Relaxed surfaces of SrCuP (P63/mmc)

Miller indices refer to the conventional cell with roughly a = 4.1 Å, c = 8.5 Å. A slab's termination, or an adsorbate's site, needn't be the most stable one. Unless it was free, the lattice is the bulk crystal's, which may come from another functional.

A (10-12) slab (6 Cu, 6 P and 6 Sr atoms), relaxed in RPBE:
18
Lattice="4.1742 0 0 0 11.2784 0 0 0 21.8738" pbc="T T F"
Cu 0 9.56 7.849
P 2.087 4.176 7.885
Sr 0 6.383 7.946
Sr 2.087 1.12 8.352
P 2.087 9.122 8.462
Cu 0 3.398 8.669
Cu 2.087 7.562 10.319
P 0 1.781 10.585
Sr 2.087 4.327 10.937
Sr 0 9.966 10.937
P 0 6.872 11.289
Cu 2.087 1.091 11.555
Cu 0 5.255 13.205
P 2.087 10.809 13.412
Sr 2.087 7.533 13.522
Sr 0 2.27 13.928
P 2.087 4.477 13.989
Cu 0 10.371 14.025

A (10-12) slab with N added as an adsorbate (12 Cu, 1 N, 12 P and 12 Sr atoms, net moment 1 μB), relaxed in RPBE with the first 20 atoms held:
37
Lattice="8.3483 0 0 0 11.2784 0 0 0 21.8738" pbc="T T F"
P 2.087 4.176 6.635
P 6.261 4.176 6.635
Cu 0 9.56 6.599
Cu 4.174 9.56 6.599
Sr 0 6.383 6.696
Sr 4.174 6.383 6.696
Sr 2.087 1.12 7.102
Sr 6.261 1.12 7.102
P 2.087 9.122 7.212
P 6.261 9.122 7.212
Cu 0 3.398 7.419
Cu 4.174 3.398 7.419
Cu 2.087 7.562 9.069
Cu 6.261 7.562 9.069
P 0 1.781 9.335
P 4.174 1.781 9.335
Sr 2.087 4.327 9.687
Sr 6.261 4.327 9.687
Sr 0 9.966 9.687
Sr 4.174 9.966 9.687
P 0.002 6.86 10.032
P 4.17 6.857 10.03
Cu 2.087 1.074 10.284
Cu 6.263 1.092 10.316
Cu 8.325 5.319 11.95
Cu 4.199 5.324 11.952
P 2.089 10.752 12.075
P 6.264 10.818 12.182
Sr 2.088 7.635 12.26
Sr 6.259 7.591 12.306
Sr 4.185 2.24 12.784
Sr 8.336 2.241 12.788
P 6.259 4.51 12.77
P 2.089 4.673 12.812
Cu 0.009 10.344 12.751
Cu 4.17 10.347 12.754
N 2.086 3.215 13.558

A (10-12) slab with N added as an adsorbate (12 Cu, 1 N, 12 P and 12 Sr atoms), relaxed in RPBE with the first 20 atoms held:
37
Lattice="8.3483 0 0 0 11.2784 0 0 0 21.8738" pbc="T T F"
P 2.087 4.176 6.635
P 6.261 4.176 6.635
Cu 0 9.56 6.599
Cu 4.174 9.56 6.599
Sr 0 6.383 6.696
Sr 4.174 6.383 6.696
Sr 2.087 1.12 7.102
Sr 6.261 1.12 7.102
P 2.087 9.122 7.212
P 6.261 9.122 7.212
Cu 0 3.398 7.419
Cu 4.174 3.398 7.419
Cu 2.087 7.562 9.069
Cu 6.261 7.562 9.069
P 0 1.781 9.335
P 4.174 1.781 9.335
Sr 2.087 4.327 9.687
Sr 6.261 4.327 9.687
Sr 0 9.966 9.687
Sr 4.174 9.966 9.687
P 4.181 6.832 10.024
P 8.341 6.832 10.024
Cu 6.261 1.107 10.341
Cu 2.087 1.27 10.361
Cu 4.181 5.288 11.911
Cu 8.342 5.288 11.912
P 2.086 10.453 12.212
P 6.26 10.908 12.221
Sr 2.087 7.549 12.339
Sr 6.261 7.567 12.337
N 2.088 0.853 12.364
Sr 0.065 2.248 12.77
Sr 4.111 2.248 12.769
P 6.262 4.51 12.768
P 2.087 4.576 12.786
Cu 4.238 10.107 12.809
Cu 8.282 10.107 12.809

A (10-12) slab with N added as an adsorbate (12 Cu, 1 N, 12 P and 12 Sr atoms), relaxed in RPBE with the first 20 atoms held:
37
Lattice="8.3483 0 0 0 11.2784 0 0 0 21.8738" pbc="T T F"
P 2.087 4.176 6.635
P 6.261 4.176 6.635
Cu 0 9.56 6.599
Cu 4.174 9.56 6.599
Sr 0 6.383 6.696
Sr 4.174 6.383 6.696
Sr 2.087 1.12 7.102
Sr 6.261 1.12 7.102
P 2.087 9.122 7.212
P 6.261 9.122 7.212
Cu 0 3.398 7.419
Cu 4.174 3.398 7.419
Cu 2.087 7.562 9.069
Cu 6.261 7.562 9.069
P 0 1.781 9.335
P 4.174 1.781 9.335
Sr 2.087 4.327 9.687
Sr 6.261 4.327 9.687
Sr 0 9.966 9.687
Sr 4.174 9.966 9.687
P 4.184 6.845 10.036
P 8.303 6.912 9.97
Cu 2.105 1.077 10.294
Cu 6.293 1.079 10.282
Cu 8.065 5.438 11.807
Cu 4.415 5.337 11.959
N 1.414 4.677 12.138
P 6.264 10.792 12.13
P 2.106 10.834 12.164
Sr 2.038 7.341 12.27
Sr 6.213 7.674 12.358
Sr 4.455 2.093 12.675
Sr 0.28 2.474 12.662
Cu 4.172 10.309 12.771
Cu 0.012 10.454 12.764
P 6.332 4.485 12.854
P 2.715 4.531 13.214

A (10-12) slab with N added as an adsorbate (12 Cu, 1 N, 12 P and 12 Sr atoms), relaxed in RPBE with the first 20 atoms held:
37
Lattice="8.3483 0 0 0 11.2784 0 0 0 21.8738" pbc="T T F"
P 2.087 4.176 6.635
P 6.261 4.176 6.635
Cu 0 9.56 6.599
Cu 4.174 9.56 6.599
Sr 0 6.383 6.696
Sr 4.174 6.383 6.696
Sr 2.087 1.12 7.102
Sr 6.261 1.12 7.102
P 2.087 9.122 7.212
P 6.261 9.122 7.212
Cu 0 3.398 7.419
Cu 4.174 3.398 7.419
Cu 2.087 7.562 9.069
Cu 6.261 7.562 9.069
P 0 1.781 9.335
P 4.174 1.781 9.335
Sr 2.087 4.327 9.687
Sr 6.261 4.327 9.687
Sr 0 9.966 9.687
Sr 4.174 9.966 9.687
P 0.002 6.758 9.922
P 4.19 6.881 10.038
Cu 2.091 1.003 10.309
Cu 6.251 1.156 10.324
Cu 0.032 5.322 11.878
Cu 4.224 5.364 11.901
N 0.745 9.439 12.101
P 1.917 10.744 12.086
Sr 6.454 7.682 12.256
P 5.929 0.094 12.391
Sr 2.188 7.578 12.388
Sr 8.316 2.299 12.683
P 2.078 4.54 12.743
P 6.294 4.634 12.776
Cu 3.963 10.499 12.815
Sr 4.178 2.487 12.918
Cu 7.763 10.423 12.921

A (10-12) slab with C added as an adsorbate (1 C, 12 Cu, 12 P and 12 Sr atoms, net moment 0.5 μB), relaxed in RPBE with the first 20 atoms held:
37
Lattice="8.3483 0 0 0 11.2784 0 0 0 21.8738" pbc="T T F"
P 2.087 4.176 6.635
P 6.261 4.176 6.635
Cu 0 9.56 6.599
Cu 4.174 9.56 6.599
Sr 0 6.383 6.696
Sr 4.174 6.383 6.696
Sr 2.087 1.12 7.102
Sr 6.261 1.12 7.102
P 2.087 9.122 7.212
P 6.261 9.122 7.212
Cu 0 3.398 7.419
Cu 4.174 3.398 7.419
Cu 2.087 7.562 9.069
Cu 6.261 7.562 9.069
P 0 1.781 9.335
P 4.174 1.781 9.335
Sr 2.087 4.327 9.687
Sr 6.261 4.327 9.687
Sr 0 9.966 9.687
Sr 4.174 9.966 9.687
P 8.331 6.892 10.019
P 4.171 6.864 10.051
Cu 2.091 1.101 10.316
Cu 6.278 1.091 10.295
Cu 8.294 5.342 11.853
Cu 4.369 5.417 11.939
P 2.115 10.857 12.187
P 6.285 10.852 12.177
Sr 2.087 7.532 12.345
Sr 6.31 7.644 12.365
C 1.574 4.602 12.495
Sr 4.291 2.164 12.588
Sr 0.033 2.281 12.61
P 6.32 4.482 12.754
Cu 4.196 10.336 12.777
Cu 0.027 10.373 12.777
P 2.885 4.711 13.572

A (10-12) slab with C added as an adsorbate (1 C, 12 Cu, 12 P and 12 Sr atoms), relaxed in RPBE with the first 20 atoms held:
37
Lattice="8.3483 0 0 0 11.2784 0 0 0 21.8738" pbc="T T F"
P 2.087 4.176 6.635
P 6.261 4.176 6.635
Cu 0 9.56 6.599
Cu 4.174 9.56 6.599
Sr 0 6.383 6.696
Sr 4.174 6.383 6.696
Sr 2.087 1.12 7.102
Sr 6.261 1.12 7.102
P 2.087 9.122 7.212
P 6.261 9.122 7.212
Cu 0 3.398 7.419
Cu 4.174 3.398 7.419
Cu 2.087 7.562 9.069
Cu 6.261 7.562 9.069
P 0 1.781 9.335
P 4.174 1.781 9.335
Sr 2.087 4.327 9.687
Sr 6.261 4.327 9.687
Sr 0 9.966 9.687
Sr 4.174 9.966 9.687
P 0.002 6.832 9.993
P 4.171 6.832 9.993
Cu 2.088 1.271 10.206
Cu 6.261 1.081 10.344
Cu 4.184 5.211 11.921
Cu 8.335 5.211 11.92
P 6.256 10.829 12.202
P 2.074 0.297 12.319
Sr 6.259 7.585 12.308
Sr 2.085 7.331 12.358
P 2.085 4.331 12.679
C 2.081 9.878 12.745
Sr 4.282 2.279 12.781
Sr 8.233 2.281 12.782
P 6.259 4.534 12.767
Cu 0.094 10.084 12.764
Cu 4.066 10.078 12.76

A (10-12) slab with C added as an adsorbate (1 C, 12 Cu, 12 P and 12 Sr atoms), relaxed in RPBE with the first 20 atoms held:
37
Lattice="8.3483 0 0 0 11.2784 0 0 0 21.8738" pbc="T T F"
P 2.087 4.176 6.635
P 6.261 4.176 6.635
Cu 0 9.56 6.599
Cu 4.174 9.56 6.599
Sr 0 6.383 6.696
Sr 4.174 6.383 6.696
Sr 2.087 1.12 7.102
Sr 6.261 1.12 7.102
P 2.087 9.122 7.212
P 6.261 9.122 7.212
Cu 0 3.398 7.419
Cu 4.174 3.398 7.419
Cu 2.087 7.562 9.069
Cu 6.261 7.562 9.069
P 0 1.781 9.335
P 4.174 1.781 9.335
Sr 2.087 4.327 9.687
Sr 6.261 4.327 9.687
Sr 0 9.966 9.687
Sr 4.174 9.966 9.687
P 0.005 6.854 10.036
P 4.168 6.852 10.034
Cu 2.088 1.089 10.292
Cu 6.26 1.091 10.309
Cu 4.244 5.373 11.932
Cu 8.28 5.369 11.93
P 2.089 10.772 12.066
P 6.263 10.827 12.193
Sr 6.261 7.645 12.344
Sr 2.088 7.686 12.279
Sr 4.263 2.189 12.749
Cu 0.014 10.314 12.744
Cu 4.164 10.311 12.746
Sr 8.261 2.186 12.751
P 6.26 4.525 12.799
P 2.091 4.666 12.838
C 2.087 3.197 13.639

A (10-12) slab (12 Cu, 12 P and 12 Sr atoms), relaxed in RPBE with the first 20 atoms held:
36
Lattice="8.3483 0 0 0 11.2784 0 0 0 21.8738" pbc="T T F"
P 2.087 4.176 6.635
P 6.261 4.176 6.635
Cu 0 9.56 6.599
Cu 4.174 9.56 6.599
Sr 0 6.383 6.696
Sr 4.174 6.383 6.696
Sr 2.087 1.12 7.102
Sr 6.261 1.12 7.102
P 2.087 9.122 7.212
P 6.261 9.122 7.212
Cu 0 3.398 7.419
Cu 4.174 3.398 7.419
Cu 2.087 7.562 9.069
Cu 6.261 7.562 9.069
P 0 1.781 9.335
P 4.174 1.781 9.335
Sr 2.087 4.327 9.687
Sr 6.261 4.327 9.687
Sr 0 9.966 9.687
Sr 4.174 9.966 9.687
P 0 6.867 10.036
P 4.174 6.867 10.036
Cu 2.088 1.086 10.299
Cu 6.262 1.086 10.3
Cu 0.001 5.244 11.962
Cu 4.174 5.243 11.962
P 2.087 10.796 12.155
P 6.261 10.791 12.152
Sr 2.086 7.52 12.262
Sr 6.261 7.52 12.262
Sr 0 2.257 12.674
Sr 4.172 2.257 12.672
P 2.087 4.457 12.738
P 6.261 4.458 12.736
Cu 0 10.36 12.775
Cu 4.174 10.359 12.774

A (10-12) slab (10 Cu, 10 P and 10 Sr atoms), relaxed in r2SCAN:
30
Lattice="4.1036 0 0 0 11.0905 0 0 0 27.2216" pbc="T T F"
P 2.052 4.129 7.863
Sr 0 6.307 7.938
Cu 0 9.397 7.96
Sr 2.052 1.083 8.231
P 2.052 8.947 8.532
Cu 0 3.334 8.607
Cu 2.052 7.378 10.345
P 0 1.756 10.432
Sr 2.052 4.237 10.86
Sr 0 9.779 10.964
P 0 6.68 11.269
Cu 2.052 1.041 11.36
Cu 0 5.15 13.089
P 2.052 10.664 13.217
Sr 0 1.98 13.611
Sr 2.052 7.525 13.611
P 2.052 4.387 14.005
Cu 0 9.901 14.133
Cu 2.052 2.919 15.861
P 0 8.371 15.953
Sr 0 5.271 16.258
Sr 2.052 10.814 16.361
P 0 2.204 16.789
Cu 2.052 7.673 16.876
Cu 0 0.627 18.614
P 2.052 6.104 18.689
Sr 2.052 2.877 18.99
Cu 0 5.653 19.261
Sr 0 8.744 19.284
P 2.052 10.921 19.359

A (11-24) slab (14 Cu, 14 P and 14 Sr atoms), relaxed in r2SCAN:
42
Lattice="7.1077 0 0 0 11.8253 0 0 0 24.263" pbc="T T F"
Sr 0.084 0.167 7.683
Sr 7.024 6.079 7.683
P 5.95 3.255 7.78
P 1.158 9.168 7.78
Cu 0.993 2.915 8.055
Cu 6.115 8.827 8.055
Cu 4.808 1.7 9.106
Sr 3.568 4.642 9.121
Cu 2.299 7.612 9.106
Sr 3.54 10.555 9.121
P 2.479 1.705 9.175
P 4.629 7.618 9.175
Cu 1.221 0.304 10.609
P 5.951 0.267 10.585
P 1.157 6.18 10.585
Cu 5.887 6.217 10.609
Sr 7.064 3.281 10.762
Sr 0.044 9.194 10.762
Sr 3.554 1.857 12.132
Cu 2.343 4.813 12.132
P 4.68 4.813 12.132
Sr 3.554 7.77 12.132
P 2.427 10.726 12.132
Cu 4.765 10.726 12.132
Sr 0.044 0.433 13.501
Sr 7.064 6.346 13.501
P 1.157 3.447 13.678
Cu 5.887 3.41 13.654
Cu 1.221 9.322 13.654
P 5.951 9.359 13.678
P 4.629 2.009 15.088
Sr 3.568 4.985 15.142
P 2.479 7.922 15.088
Sr 3.54 10.897 15.142
Cu 2.299 2.014 15.157
Cu 4.808 7.927 15.157
Cu 6.115 0.8 16.208
Cu 0.993 6.712 16.208
P 1.158 0.459 16.483
P 5.95 6.372 16.483
Sr 7.024 3.548 16.58
Sr 0.084 9.46 16.58

A (10-11) slab (20 Cu, 20 P and 20 Sr atoms), relaxed in r2SCAN:
60
Lattice="8.2072 0 0 2.0518 9.2255 0 0 0 31.7978" pbc="T T F"
Sr 8.212 3.978 7.966
Cu 2.066 1.307 8.32
Cu 6.121 1.33 8.308
P 4.094 0.908 9.02
P 8.199 1.103 8.999
Sr 4.12 7.662 9.233
Sr 8.204 7.771 9.367
P 6.208 5.445 9.67
P 2.005 5.462 9.672
Cu 4.106 4.961 10.644
Cu 8.209 4.981 10.826
Sr 2.099 2.619 11.014
Sr 6.109 2.614 11.018
Cu 4.092 0.095 11.227
Cu 8.217 0.144 11.208
P 4.097 8.906 12.287
P 8.212 8.923 12.305
Sr 2.069 6.485 12.614
Sr 6.139 6.479 12.616
P 4.104 4.061 12.912
P 8.208 4.047 12.954
Cu 2.058 3.6 14.016
Cu 6.15 3.598 14.019
Sr 8.208 1.187 14.25
Sr 4.103 1.179 14.253
Cu 4.098 8.001 14.51
Cu 8.212 8.001 14.506
P 2.048 7.552 15.605
P 6.159 7.554 15.597
Sr 4.103 5.117 15.895
Sr 8.208 5.12 15.903
P 2.056 2.685 16.193
P 6.152 2.683 16.201
Cu 4.099 2.236 17.292
Cu 8.212 2.236 17.287
Sr 4.103 9.05 17.548
Sr 8.208 9.057 17.545
Cu 2.046 6.637 17.782
Cu 6.161 6.639 17.779
P 4.103 6.19 18.844
P 8.207 6.176 18.886
Sr 2.035 3.752 19.183
Sr 6.172 3.758 19.182
P 4.099 1.314 19.493
P 8.214 1.331 19.511
Cu 2.042 0.867 20.59
Cu 6.167 0.916 20.571
Sr 2.005 7.618 20.784
Sr 6.202 7.623 20.78
Cu 4.102 5.255 20.972
Cu 8.205 5.276 21.153
P 2.098 4.775 22.126
P 6.103 4.792 22.128
Sr 4.107 2.466 22.431
Sr 8.191 2.574 22.565
P 6.165 0.103 22.777
P 4.112 9.134 22.799
Cu 2.038 8.93 23.477
Cu 6.19 8.907 23.49
Sr 4.099 6.259 23.831

A (10-13) slab (20 Cu, 20 P and 20 Sr atoms), relaxed in r2SCAN:
60
Lattice="8.2072 0 0 2.0518 13.6436 0 0 0 26.4878" pbc="T T F"
Sr 8.208 0.241 7.762
Cu 4.104 2.567 8.089
Cu 8.208 3.085 8.137
P 2.011 2.344 8.629
P 6.197 2.342 8.629
Sr 6.14 5.545 8.928
Sr 2.065 5.551 8.923
P 2.051 8.635 9.174
P 6.156 8.599 9.171
Cu 4.098 7.691 9.731
Cu 8.212 7.683 9.731
Sr 4.144 10.754 9.811
Sr 8.167 10.752 9.81
Cu 2.099 0.36 10.012
Cu 6.109 0.36 10.012
P 2.052 13.062 10.63
P 6.156 13.163 10.819
Sr 4.103 2.632 11.117
Sr 8.207 2.623 11.139
P 4.1 5.757 11.208
P 8.211 5.752 11.207
Cu 2.053 4.846 11.972
Cu 6.154 4.851 11.97
Sr 2.051 8.078 12.138
Sr 6.156 8.078 12.141
Cu 2.052 11.265 12.191
Cu 6.156 11.293 12.243
P 4.102 10.393 13.002
P 8.209 10.392 13.004
Sr 4.104 13.523 13.244
Sr 8.207 13.523 13.244
P 2.053 3.009 13.485
P 6.154 3.01 13.484
Cu 8.207 2.109 14.245
Cu 4.104 2.137 14.297
Sr 8.206 5.323 14.347
Sr 4.105 5.324 14.35
Cu 4.102 8.555 14.516
Cu 8.209 8.551 14.517
P 2.056 7.644 15.28
P 6.152 7.65 15.281
Sr 6.155 10.779 15.349
Sr 2.052 10.77 15.37
P 8.207 0.239 15.669
P 4.104 0.339 15.857
Cu 4.056 13.042 16.476
Cu 8.254 13.042 16.476
Sr 2.011 2.648 16.677
Sr 6.196 2.65 16.677
Cu 2.057 5.711 16.757
Cu 6.15 5.719 16.757
P 4.105 4.767 17.314
P 8.207 4.803 17.317
Sr 4.09 7.851 17.565
Sr 8.222 7.856 17.56
P 4.145 11.058 17.858
P 8.165 11.06 17.859
Cu 6.155 10.317 18.351
Cu 2.051 10.835 18.399
Sr 6.155 13.161 18.726
